Relaxed crystal structures

Y5Si3B (P63/mcm), relaxed in r2SCAN:
{"group": "P6_3/mcm", "cell": {"a": 8.546, "c": 6.404}, "sites": [["Y", "4d", "1/3", "2/3", 0], ["Y", "6g", 0.2385, 0, 0.25], ["Si", "6g", 0.5991, 0, 0.25], ["B", "2b", 0, 0, 0]]}

Zr5BSb3 (P63/mcm), relaxed in PBEsol:
{"group": "P6_3/mcm", "cell": {"a": 8.409, "c": 5.72}, "sites": [["Zr", "4d", "1/3", "2/3", 0], ["Zr", "6g", 0.2346, 0, 0.25], ["Sb", "6g", 0.6014, 0, 0.25], ["B", "2b", 0, 0, 0]]}

Zr5Ir3B (P63/mcm), relaxed in PBEsol:
{"group": "P6_3/mcm", "cell": {"a": 8.06, "c": 5.515}, "sites": [["Zr", "4d", "1/3", "2/3", 0], ["Zr", "6g", 0.242, 0, 0.25], ["Ir", "6g", 0.5878, 0, 0.25], ["B", "2b", 0, 0, 0]]}

Sc2Zr3Sn3B (P63/mcm), relaxed in r2SCAN:
{"group": "P6_3/mcm", "cell": {"a": 8.53, "c": 5.863}, "sites": [["Sc", "4d", "1/3", "2/3", 0], ["Zr", "6g", 0.2275, 0, 0.25], ["Sn", "6g", 0.6012, 0, 0.25], ["B", "2b", 0, 0, 0]]}

Th5Sn3B (P63/mcm), relaxed in PBEsol:
{"group": "P6_3/mcm", "cell": {"a": 9.373, "c": 6.399}, "sites": [["Th", "4d", "1/3", "2/3", 0], ["Th", "6g", 0.232, 0, 0.25], ["Sn", "6g", 0.6042, 0, 0.25], ["B", "2b", 0, 0, 0]]}

Lu2Th3Sn3B (P63/mcm), relaxed in r2SCAN:
{"group": "P6_3/mcm", "cell": {"a": 9.223, "c": 6.504}, "sites": [["Lu", "4d", "1/3", "2/3", 0], ["Th", "6g", 0.232, 0, 0.25], ["Sn", "6g", 0.5956, 0, 0.25], ["B", "2b", 0, 0, 0]]}

La2Th3Sn3B (P63/mcm), relaxed in r2SCAN:
{"group": "P6_3/mcm", "cell": {"a": 9.555, "c": 6.686}, "sites": [["La", "4d", "1/3", "2/3", 0], ["Th", "6g", 0.2227, 0, 0.25], ["Sn", "6g", 0.6054, 0, 0.25], ["B", "2b", 0, 0, 0]]}

La2Th3BSb3 (P63/mcm), relaxed in r2SCAN:
{"group": "P6_3/mcm", "cell": {"a": 9.441, "c": 6.623}, "sites": [["La", "4d", "1/3", "2/3", 0], ["Th", "6g", 0.2261, 0, 0.25], ["Sb", "6g", 0.6055, 0, 0.25], ["B", "2b", 0, 0, 0]]}

Th5Pb3B (P63/mcm), relaxed in r2SCAN:
{"group": "P6_3/mcm", "cell": {"a": 9.58, "c": 6.584}, "sites": [["Th", "4d", "1/3", "2/3", 0], ["Th", "6g", 0.2257, 0, 0.25], ["Pb", "6g", 0.6042, 0, 0.25], ["B", "2b", 0, 0, 0]]}

Th5In3B (P63/mcm), relaxed in PBEsol:
{"group": "P6_3/mcm", "cell": {"a": 9.451, "c": 6.29}, "sites": [["Th", "4d", "1/3", "2/3", 0], ["Th", "6g", 0.2287, 0, 0.25], ["In", "6g", 0.6011, 0, 0.25], ["B", "2b", 0, 0, 0]]}

Ca2Th3BAs3 (P63/mcm), relaxed in r2SCAN:
{"group": "P6_3/mcm", "cell": {"a": 8.805, "c": 6.546}, "sites": [["Ca", "4d", "1/3", "2/3", 0], ["Th", "6g", 0.2339, 0, 0.25], ["As", "6g", 0.6006, 0, 0.25], ["B", "2b", 0, 0, 0]]}
